Relaxed structures: GeSe on ZrS3

In the stack, the two sheets are strained by up to about 3% to share a cell.

The stack (Ge20S54Se20Zr18), relaxed in r2SCAN+rVV10:
112
Lattice="9.038 0 0 0.0241 18.9278 0 0 0 25.8436" pbc="T T F"
S 1.246 0.138 7.021
S 2.428 1.829 7.016
S 7.271 2.245 7.021
S 8.456 3.934 7.015
S 4.257 4.348 7.024
S 5.451 6.03 7.014
S 1.249 6.455 7.021
S 2.444 8.137 7.016
S 7.28 8.559 7.019
S 8.473 10.242 7.016
S 4.274 10.66 7.02
S 5.462 12.346 7.016
S 1.265 12.764 7.019
S 2.449 14.454 7.015
S 7.291 14.861 7.022
S 8.472 16.552 7.013
S 4.28 16.964 7.022
S 5.463 18.654 7.017
Zr 0.333 2.04 8.579
Zr 6.362 4.142 8.581
Zr 3.352 6.245 8.58
Zr 0.342 8.352 8.58
Zr 6.372 10.454 8.582
Zr 3.362 12.557 8.579
Zr 0.351 14.661 8.581
Zr 6.378 16.76 8.58
Zr 3.367 18.864 8.582
S 4.854 2.04 9.477
S 1.842 4.143 9.476
S 7.87 6.25 9.475
S 4.858 8.352 9.477
S 1.851 10.457 9.48
S 7.881 12.557 9.479
S 4.871 14.657 9.478
S 1.856 16.76 9.478
S 7.887 18.864 9.475
S 1.838 0.994 10.44
S 7.87 3.094 10.44
S 4.858 5.194 10.438
S 1.847 7.299 10.439
S 7.874 9.403 10.442
S 4.865 11.506 10.443
S 1.856 13.608 10.442
S 7.882 15.714 10.442
S 4.873 17.816 10.44
Zr 6.361 0.993 11.333
Zr 3.352 3.094 11.333
Zr 0.341 5.2 11.331
Zr 6.366 7.297 11.334
Zr 3.356 9.402 11.338
Zr 0.345 11.506 11.343
Zr 6.379 13.606 11.341
Zr 3.367 15.71 11.333
Zr 0.353 17.82 11.336
S 8.461 0.796 12.894
S 4.264 1.208 12.906
S 5.457 2.892 12.894
S 1.256 3.306 12.9
S 2.446 4.992 12.886
S 7.289 5.396 12.887
S 8.458 7.095 12.9
S 4.27 7.502 12.897
S 5.449 9.197 12.901
S 1.257 9.608 12.899
S 2.443 11.296 12.914
S 7.288 11.719 12.919
S 8.477 13.403 12.907
S 4.281 13.822 12.913
S 5.473 15.507 12.893
S 1.272 15.929 12.908
S 2.46 17.615 12.881
S 7.297 18.036 12.902
Ge 5.096 3.961 16.249
Ge 0.594 11.524 16.242
Ge 5.11 11.519 16.231
Ge 0.578 0.17 16.255
Ge 5.094 0.167 16.253
Ge 0.576 3.961 16.254
Ge 0.587 7.744 16.263
Ge 5.102 7.742 16.279
Ge 0.584 15.315 16.255
Ge 5.106 15.319 16.266
Se 2.311 2.062 16.356
Se 6.831 2.061 16.354
Se 2.32 5.851 16.376
Se 6.837 5.853 16.381
Se 2.331 9.631 16.376
Se 6.848 9.63 16.372
Se 2.32 13.421 16.359
Se 6.838 13.421 16.358
Se 2.332 17.196 16.388
Se 6.851 17.196 16.386
Se 0.045 0.167 18.728
Se 4.562 0.166 18.728
Se 0.046 3.953 18.73
Se 4.566 3.955 18.727
Se 0.054 7.747 18.74
Se 4.573 7.745 18.748
Se 0.062 11.531 18.715
Se 4.579 11.531 18.713
Se 0.063 15.306 18.742
Se 4.586 15.307 18.745
Ge 2.833 2.054 18.839
Ge 7.353 2.054 18.838
Ge 2.838 5.859 18.849
Ge 2.845 9.647 18.849
Ge 7.364 9.646 18.846
Ge 2.849 13.422 18.842
Ge 7.369 13.422 18.842
Ge 7.357 5.859 18.852
Ge 2.854 17.196 18.856
Ge 7.371 17.195 18.855
